Relaxed structures from a DFT study of CoCp(CO)2 adsorbed on hydroxylated monoclinic HfO2(-111), with 2.3 terminal OH, 2.3 bridging OH and 2.3 H2O per nm²

They can include metastable forms and reference structures, such as a clean host or a free molecule. Learned potentials proposed many of the starting structures, and made any amorphous part.

A slab (C7CoH29Hf36O86), relaxed in r2SCAN+rVV10 with the first 54 atoms held:
159
Lattice="11.8704 0 0 -4.9449 11.0328 0 0 0 32" pbc="T T F"
H 5.781 0.335 5.001
H 0.175 4.016 5.002
H 6.436 7.677 5
H 2.74 1.61 5.149
H 3.403 8.965 5.148
O 3.085 2.509 5.249
H 2.27 3.106 5.204
H 9.008 5.277 5.155
O -2.521 6.178 5.25
H 8.532 6.772 5.204
O 3.746 9.864 5.249
H 2.93 10.46 5.204
O 6.57 0.337 5.549
O 7.226 7.679 5.548
O 0.965 4.016 5.55
H 7.351 2.435 5.778
H 1.745 6.111 5.779
H -3.86 9.795 5.774
O 7.866 3.129 6.224
O 2.26 6.805 6.224
O -3.345 10.486 6.223
O 10.631 0.476 6.784
O 5.026 4.154 6.785
O -0.58 7.831 6.784
O 4.208 0.469 6.934
O -1.397 4.146 6.936
O 4.867 7.824 6.936
Hf 9.511 2.274 7.338
Hf 3.906 5.952 7.338
Hf -1.699 9.63 7.337
Hf 3.778 2.548 7.42
Hf -1.828 6.225 7.42
Hf 4.438 9.903 7.42
O 8.237 0.675 7.487
O 2.632 4.353 7.487
O -2.974 8.031 7.483
Hf 6.253 0.118 7.598
O 1.75 1.951 7.561
Hf 0.649 3.796 7.598
O 8.016 5.628 7.565
Hf 6.913 7.473 7.598
O 2.41 9.307 7.561
Hf 0.501 0.396 7.899
Hf 6.766 4.074 7.9
Hf 1.161 7.751 7.899
O 5.815 2.093 8.199
O 0.21 5.771 8.199
O 6.476 9.449 8.198
O -0.583 2.231 8.48
O 5.682 5.909 8.48
O 0.077 9.586 8.479
O 8.479 3.11 8.806
O 2.873 6.789 8.806
O -2.731 10.466 8.805
O 3.737 2.846 9.462
O -1.865 6.523 9.459
O 4.397 10.198 9.459
O 6.618 0.161 9.84
O 1.015 3.838 9.841
O 7.277 7.518 9.841
O 0.205 0.291 10.021
O 6.468 3.971 10.023
O 0.865 7.645 10.023
Hf 5.46 1.996 10.362
Hf -0.141 5.67 10.36
Hf 6.12 9.348 10.358
O 4.205 0.413 10.605
Hf -0.265 2.291 10.616
O -1.399 4.091 10.607
Hf 5.996 5.973 10.634
O 4.865 7.769 10.612
Hf 0.396 9.645 10.615
O 9.644 1.683 10.807
Hf 8.508 3.486 10.807
O 4.038 5.358 10.811
Hf 2.906 7.158 10.815
O -1.564 9.036 10.809
Hf -2.7 10.839 10.807
Hf 8.392 0.104 11.036
Hf 2.789 3.775 11.044
Hf -2.816 7.454 11.034
O 1.771 1.801 11.396
O 8.033 5.484 11.391
O 2.433 9.155 11.397
O 7.23 1.942 11.573
O 1.629 5.613 11.578
O -3.981 9.29 11.575
O 4.517 2.927 11.948
O -1.089 6.599 11.939
O 5.18 10.29 11.937
O -0.251 2.633 12.63
O 0.41 9.996 12.626
O 5.995 6.305 12.653
O 8.833 3.537 12.938
O -2.381 10.886 12.934
O 3.237 7.212 12.963
O 8.035 0.007 13.175
O 2.426 3.669 13.192
O -3.163 7.352 13.178
Hf 1.481 1.693 13.521
Hf 7.742 5.378 13.514
Hf 2.138 9.054 13.519
Hf 7.594 1.965 13.802
Hf 1.996 5.637 13.806
Hf -3.62 9.314 13.791
O 0.243 0.131 13.884
O 5.613 1.405 13.91
O 6.511 3.811 13.915
O 0.006 5.087 13.911
O 0.895 7.491 13.861
O 6.262 8.765 13.913
Hf 4.474 3.223 13.988
Hf -1.132 6.896 13.971
Hf 5.127 10.581 13.965
Hf -1.272 3.497 14.094
Hf -0.615 10.853 14.092
Hf 4.986 7.18 14.164
O 9.637 1.622 14.488
O 4.036 5.267 14.485
O -1.578 8.977 14.486
O 3.215 1.609 14.621
O 9.49 5.295 14.639
O 3.876 9.014 14.606
O 6.757 6.368 15.149
O 0.382 2.647 15.2
O 1.041 10.005 15.196
H 7.252 7.12 15.527
H 0.899 3.345 15.639
H 1.561 10.71 15.622
O 7.29 1.659 15.858
O 1.663 5.408 15.857
O -3.934 8.979 15.851
H 11.155 0.451 16.237
H 5.926 2.51 16.202
O 5.072 3.041 16.176
H 0.361 6.332 16.203
O -0.448 6.938 16.162
H -0.085 7.833 16.234
H 6.607 9.976 16.207
O 5.824 10.599 16.166
H -3.104 9.014 16.338
H 8.11 1.623 16.359
H 2.455 5.424 16.402
H 5.278 3.894 16.597
H 7.786 4.433 16.73
O 4.586 7.232 16.676
C 5.072 6.489 17.426
C 7.604 4.684 17.763
H 8.028 6.881 17.778
C 7.725 6 18.325
Co 5.776 5.385 18.505
H 6.908 2.782 18.676
C 7.145 3.83 18.781
C 4.256 4.763 19.025
O 3.238 4.353 19.359
C 7.391 5.943 19.709
C 6.996 4.613 19.984
H 7.392 6.769 20.401
H 6.636 4.24 20.93

A slab (C7CoH29Hf36O86), relaxed in r2SCAN+rVV10 with the first 54 atoms held:
159
Lattice="11.8704 0 0 -4.9449 11.0328 0 0 0 32" pbc="T T F"
H 5.781 0.335 5.001
H 0.175 4.016 5.002
H 6.436 7.677 5
H 2.74 1.61 5.149
H 3.403 8.965 5.148
O 3.085 2.509 5.249
H 2.27 3.106 5.204
H 9.008 5.277 5.155
O -2.521 6.178 5.25
H 8.532 6.772 5.204
O 3.746 9.864 5.249
H 2.93 10.46 5.204
O 6.57 0.337 5.549
O 7.226 7.679 5.548
O 0.965 4.016 5.55
H 7.351 2.435 5.778
H 1.745 6.111 5.779
H -3.86 9.795 5.774
O 7.866 3.129 6.224
O 2.26 6.805 6.224
O -3.345 10.486 6.223
O 10.631 0.476 6.784
O 5.026 4.154 6.785
O -0.58 7.831 6.784
O 4.208 0.469 6.934
O -1.397 4.146 6.936
O 4.867 7.824 6.936
Hf 9.511 2.274 7.338
Hf 3.906 5.952 7.338
Hf -1.699 9.63 7.337
Hf 3.778 2.548 7.42
Hf -1.828 6.225 7.42
Hf 4.438 9.903 7.42
O 8.237 0.675 7.487
O 2.632 4.353 7.487
O -2.974 8.031 7.483
Hf 6.253 0.118 7.598
O 1.75 1.951 7.561
Hf 0.649 3.796 7.598
O 8.016 5.628 7.565
Hf 6.913 7.473 7.598
O 2.41 9.307 7.561
Hf 0.501 0.396 7.899
Hf 6.766 4.074 7.9
Hf 1.161 7.751 7.899
O 5.815 2.093 8.199
O 0.21 5.771 8.199
O 6.476 9.449 8.198
O -0.583 2.231 8.48
O 5.682 5.909 8.48
O 0.077 9.586 8.479
O 8.479 3.11 8.806
O 2.873 6.789 8.806
O -2.731 10.466 8.805
O 3.739 2.848 9.462
O -1.867 6.522 9.459
O 4.397 10.201 9.457
O 6.618 0.162 9.84
O 1.013 3.84 9.841
O 7.278 7.515 9.838
O 0.204 0.295 10.023
O 6.471 3.969 10.022
O 0.863 7.645 10.02
Hf 5.461 1.996 10.361
Hf -0.141 5.669 10.358
Hf 6.122 9.349 10.356
O 4.207 0.415 10.606
Hf -0.267 2.297 10.639
O -1.399 4.091 10.605
Hf 6 5.967 10.615
O 4.865 7.767 10.607
Hf 0.395 9.646 10.616
O 9.646 1.681 10.82
Hf 8.515 3.484 10.813
O 4.039 5.36 10.81
Hf 2.902 7.159 10.809
O -1.565 9.038 10.809
Hf -2.702 10.844 10.806
Hf 8.392 0.097 11.036
Hf 2.787 3.78 11.042
Hf -2.817 7.458 11.033
O 1.771 1.809 11.394
O 8.038 5.479 11.396
O 2.429 9.154 11.393
O 7.236 1.941 11.575
O 1.623 5.613 11.579
O -3.979 9.296 11.565
O 4.519 2.932 11.944
O -1.089 6.602 11.939
O 5.17 10.274 11.934
O 6.013 6.31 12.627
O 0.409 9.988 12.629
O -0.253 2.653 12.656
O 3.223 7.213 12.942
O -2.37 10.894 12.935
O 8.848 3.551 12.964
O 2.441 3.68 13.193
O -3.176 7.365 13.172
O 3.079 11.016 13.176
Hf 1.482 1.7 13.518
Hf 7.746 5.38 13.518
Hf 2.14 9.052 13.523
O 0.238 0.131 13.845
Hf 7.604 1.956 13.791
Hf 1.988 5.639 13.814
Hf -3.616 9.325 13.788
O 5.612 1.411 13.895
O 6.513 3.814 13.887
O 0.001 5.086 13.947
O 0.895 7.492 13.867
O 6.272 8.759 13.902
Hf 4.48 3.221 13.979
Hf -1.134 6.91 13.962
Hf 5.129 10.575 13.962
Hf 4.988 7.176 14.088
Hf -0.609 10.857 14.094
Hf -1.278 3.501 14.17
O 9.641 1.582 14.432
O 4.037 5.298 14.495
O -1.578 8.978 14.489
O 3.232 1.622 14.633
O -2.393 5.352 14.621
O 3.881 8.974 14.635
O 0.442 2.607 15.178
O 6.655 6.357 15.197
O 1.046 10.01 15.196
H 7.166 7.1 15.565
H 1.562 10.723 15.618
H 0.937 3.275 15.678
O 7.286 1.634 15.832
O -3.947 9.063 15.847
O 1.679 5.444 15.872
H 11.124 0.483 16.229
H 5.967 2.586 16.213
O 5.185 3.217 16.174
H 0.378 6.353 16.202
O -0.442 6.949 16.177
H -0.09 7.85 16.233
H 6.625 10.015 16.189
O 5.82 10.62 16.151
H 5.588 4.092 16.276
H 8.085 1.573 16.362
H 2.482 5.454 16.399
H -3.148 9.129 16.378
O 10.073 3.466 16.576
H -2.906 6.902 17.083
C 9.344 3.922 17.361
H 6.382 6.541 17.772
C 8.592 6.587 18.045
C 7.24 6.384 18.405
Co 8.329 4.606 18.527
C 7.512 3.132 18.886
O 6.973 2.148 19.13
C -2.448 6.247 19.175
H -1.37 6.292 19.183
C 7.237 5.862 19.731
C 8.586 5.812 20.219
H 6.361 5.559 20.285
H 8.896 5.464 21.191

A slab (C7CoH29Hf36O86), relaxed in r2SCAN+rVV10 with the first 54 atoms held:
159
Lattice="11.8704 0 0 -4.9449 11.0328 0 0 0 32" pbc="T T F"
H 5.781 0.335 5.001
H 0.175 4.016 5.002
H 6.436 7.677 5
H 2.74 1.61 5.149
H 3.403 8.965 5.148
O 3.085 2.509 5.249
H 2.27 3.106 5.204
H 9.008 5.277 5.155
O -2.521 6.178 5.25
H 8.532 6.772 5.204
O 3.746 9.864 5.249
H 2.93 10.46 5.204
O 6.57 0.337 5.549
O 7.226 7.679 5.548
O 0.965 4.016 5.55
H 7.351 2.435 5.778
H 1.745 6.111 5.779
H -3.86 9.795 5.774
O 7.866 3.129 6.224
O 2.26 6.805 6.224
O -3.345 10.486 6.223
O 10.631 0.476 6.784
O 5.026 4.154 6.785
O -0.58 7.831 6.784
O 4.208 0.469 6.934
O -1.397 4.146 6.936
O 4.867 7.824 6.936
Hf 9.511 2.274 7.338
Hf 3.906 5.952 7.338
Hf -1.699 9.63 7.337
Hf 3.778 2.548 7.42
Hf -1.828 6.225 7.42
Hf 4.438 9.903 7.42
O 8.237 0.675 7.487
O 2.632 4.353 7.487
O -2.974 8.031 7.483
Hf 6.253 0.118 7.598
O 1.75 1.951 7.561
Hf 0.649 3.796 7.598
O 8.016 5.628 7.565
Hf 6.913 7.473 7.598
O 2.41 9.307 7.561
Hf 0.501 0.396 7.899
Hf 6.766 4.074 7.9
Hf 1.161 7.751 7.899
O 5.815 2.093 8.199
O 0.21 5.771 8.199
O 6.476 9.449 8.198
O -0.583 2.231 8.48
O 5.682 5.909 8.48
O 0.077 9.586 8.479
O 8.479 3.11 8.806
O 2.873 6.789 8.806
O -2.731 10.466 8.805
O 3.738 2.846 9.462
O -1.867 6.523 9.462
O 4.398 10.199 9.457
O 6.617 0.161 9.839
O 1.014 3.841 9.841
O 7.279 7.513 9.839
O 0.205 0.292 10.021
O 6.471 3.972 10.023
O 0.865 7.645 10.022
Hf 5.459 1.995 10.364
Hf -0.142 5.672 10.361
Hf 6.123 9.347 10.358
O 4.206 0.413 10.61
Hf -0.264 2.293 10.616
O -1.4 4.094 10.605
Hf 6 5.97 10.627
O 4.867 7.768 10.611
Hf 0.395 9.645 10.615
O 9.646 1.685 10.812
Hf 8.509 3.489 10.81
O 4.04 5.36 10.811
Hf 2.907 7.159 10.812
O -1.565 9.036 10.807
Hf -2.702 10.837 10.809
Hf 8.394 0.102 11.032
Hf 2.79 3.777 11.045
Hf -2.817 7.454 11.042
O 1.773 1.803 11.396
O 8.031 5.485 11.405
O 2.433 9.156 11.394
O 7.233 1.94 11.572
O 1.628 5.615 11.58
O -3.979 9.288 11.569
O 4.518 2.933 11.946
O -1.086 6.607 11.946
O 5.176 10.285 11.932
O -0.246 2.65 12.626
O 6.002 6.308 12.647
O 0.407 9.979 12.627
O 8.829 3.542 12.941
O -2.38 10.884 12.936
O 3.232 7.217 12.953
O 2.434 3.674 13.194
O -3.172 7.354 13.191
O 3.094 11.03 13.175
Hf 1.481 1.696 13.519
Hf 7.739 5.378 13.538
Hf 2.14 9.057 13.517
Hf 7.592 1.961 13.793
Hf 1.994 5.638 13.807
Hf -3.615 9.319 13.801
O 0.233 0.14 13.85
O 5.607 1.404 13.886
O 6.507 3.808 13.903
O 0.007 5.091 13.914
O 0.907 7.493 13.904
O 6.262 8.771 13.9
Hf 4.476 3.221 13.992
Hf -1.133 6.901 13.98
Hf 5.131 10.582 13.961
Hf -1.274 3.501 14.092
Hf 4.996 7.178 14.131
Hf -0.614 10.85 14.094
O 9.636 1.625 14.475
O 4.031 5.29 14.504
O -1.572 8.97 14.487
O 3.215 1.609 14.619
O 9.49 5.301 14.633
O 3.879 8.995 14.634
O 0.379 2.645 15.197
O 6.679 6.355 15.192
O 1.054 10.025 15.186
H 0.897 3.346 15.632
H 7.184 7.06 15.635
H 1.561 10.751 15.6
O 7.271 1.588 15.834
O -3.961 9.093 15.842
O 1.674 5.351 15.86
O 5.828 10.644 16.15
H 11.152 0.502 16.205
H 5.931 2.467 16.183
O 5.095 3.027 16.156
H 0.341 6.291 16.217
O -0.471 6.883 16.182
H 6.63 10.023 16.189
H -0.138 7.78 16.327
H 8.066 1.637 16.373
H 2.495 5.336 16.362
H 2.31 7.81 16.438
H -3.201 9.097 16.431
H 5.324 3.864 16.583
H 3.518 10.096 17.124
C 2.56 8.123 17.438
C 3.172 9.332 17.801
O 5.408 5.099 18.081
C 4.974 6.165 18.189
Co 4.372 7.743 18.417
C 2.362 7.354 18.636
C 5.954 8.394 18.573
H 1.931 6.365 18.678
O 7.005 8.828 18.736
C 3.338 9.327 19.232
C 2.807 8.12 19.75
H 3.801 10.113 19.809
H 2.784 7.819 20.784

A slab (C7CoH29Hf36O86), relaxed in r2SCAN+rVV10 with the first 54 atoms held:
159
Lattice="11.8704 0 0 -4.9449 11.0328 0 0 0 32" pbc="T T F"
H 5.781 0.335 5.001
H 0.175 4.016 5.002
H 6.436 7.677 5
H 2.74 1.61 5.149
H 3.403 8.965 5.148
O 3.085 2.509 5.249
H 2.27 3.106 5.204
H 9.008 5.277 5.155
O -2.521 6.178 5.25
H 8.532 6.772 5.204
O 3.746 9.864 5.249
H 2.93 10.46 5.204
O 6.57 0.337 5.549
O 7.226 7.679 5.548
O 0.965 4.016 5.55
H 7.351 2.435 5.778
H 1.745 6.111 5.779
H -3.86 9.795 5.774
O 7.866 3.129 6.224
O 2.26 6.805 6.224
O -3.345 10.486 6.223
O 10.631 0.476 6.784
O 5.026 4.154 6.785
O -0.58 7.831 6.784
O 4.208 0.469 6.934
O -1.397 4.146 6.936
O 4.867 7.824 6.936
Hf 9.511 2.274 7.338
Hf 3.906 5.952 7.338
Hf -1.699 9.63 7.337
Hf 3.778 2.548 7.42
Hf -1.828 6.225 7.42
Hf 4.438 9.903 7.42
O 8.237 0.675 7.487
O 2.632 4.353 7.487
O -2.974 8.031 7.483
Hf 6.253 0.118 7.598
O 1.75 1.951 7.561
Hf 0.649 3.796 7.598
O 8.016 5.628 7.565
Hf 6.913 7.473 7.598
O 2.41 9.307 7.561
Hf 0.501 0.396 7.899
Hf 6.766 4.074 7.9
Hf 1.161 7.751 7.899
O 5.815 2.093 8.199
O 0.21 5.771 8.199
O 6.476 9.449 8.198
O -0.583 2.231 8.48
O 5.682 5.909 8.48
O 0.077 9.586 8.479
O 8.479 3.11 8.806
O 2.873 6.789 8.806
O -2.731 10.466 8.805
O 3.74 2.849 9.461
O -1.866 6.524 9.459
O 4.398 10.203 9.457
O 6.619 0.163 9.84
O 1.014 3.841 9.841
O 7.279 7.515 9.837
O 0.204 0.295 10.024
O 6.472 3.97 10.022
O 0.863 7.645 10.02
Hf 5.462 1.996 10.361
Hf -0.141 5.67 10.357
Hf 6.122 9.349 10.356
O 4.207 0.415 10.604
Hf -0.266 2.297 10.638
O -1.399 4.091 10.602
Hf 6 5.968 10.615
O 4.866 7.767 10.603
Hf 0.395 9.646 10.616
O 9.648 1.682 10.822
Hf 8.516 3.485 10.813
O 4.041 5.36 10.812
Hf 2.903 7.16 10.809
O -1.564 9.039 10.811
Hf -2.702 10.844 10.806
Hf 8.392 0.098 11.036
Hf 2.788 3.78 11.042
Hf -2.817 7.458 11.033
O 1.772 1.81 11.393
O 8.039 5.48 11.396
O 2.43 9.155 11.392
O 7.237 1.942 11.575
O 1.624 5.614 11.578
O -3.978 9.296 11.565
O 4.518 2.928 11.944
O -1.089 6.6 11.939
O 5.169 10.27 11.935
O 6.018 6.317 12.627
O 0.412 9.994 12.628
O -0.25 2.659 12.655
O 3.227 7.215 12.941
O -2.368 10.896 12.935
O 8.85 3.553 12.964
O 2.442 3.68 13.192
O -3.175 7.367 13.174
O 3.08 11.017 13.177
Hf 1.484 1.701 13.517
Hf 7.748 5.381 13.518
Hf 2.143 9.054 13.52
O 0.237 0.133 13.835
Hf 7.606 1.959 13.792
Hf 1.991 5.641 13.811
Hf -3.614 9.328 13.789
O 5.615 1.412 13.903
O 6.512 3.817 13.876
O 0.897 7.494 13.857
O 6.276 8.761 13.912
Hf 4.481 3.222 13.978
O 0.005 5.088 13.951
Hf -1.131 6.912 13.96
Hf 5.13 10.577 13.963
Hf 4.99 7.178 14.089
Hf -0.608 10.859 14.094
Hf -1.276 3.503 14.17
O 9.643 1.583 14.428
O 4.039 5.299 14.49
O -1.575 8.979 14.488
O 3.232 1.623 14.633
O -2.39 5.355 14.622
O 3.882 8.975 14.635
O 0.442 2.606 15.179
O 6.652 6.348 15.201
O 1.045 10.006 15.198
H 7.166 7.081 15.582
H 1.563 10.713 15.625
H 0.938 3.27 15.681
O 7.294 1.664 15.837
O 1.687 5.458 15.871
O -3.941 9.099 15.851
O 5.821 10.632 16.148
H 11.116 0.499 16.227
H 5.972 2.61 16.213
O 5.186 3.235 16.169
H 0.398 6.367 16.194
O -0.424 6.961 16.17
H -0.075 7.864 16.219
H 6.634 10.033 16.186
H 5.579 4.116 16.265
H 8.096 1.605 16.364
H 2.492 5.468 16.396
H -3.145 9.176 16.385
O 10.064 3.458 16.578
H -2.838 6.986 17.023
C 9.366 3.962 17.361
H 6.495 6.749 17.913
C 8.718 6.69 18.01
Co 8.4 4.718 18.523
C 7.393 6.55 18.474
C 7.467 3.313 18.872
H -1.179 6.293 18.991
O 6.852 2.374 19.112
C -2.254 6.302 19.071
C 7.468 6.027 19.802
C 8.845 5.913 20.184
H 6.623 5.767 20.422
H 9.214 5.554 21.131
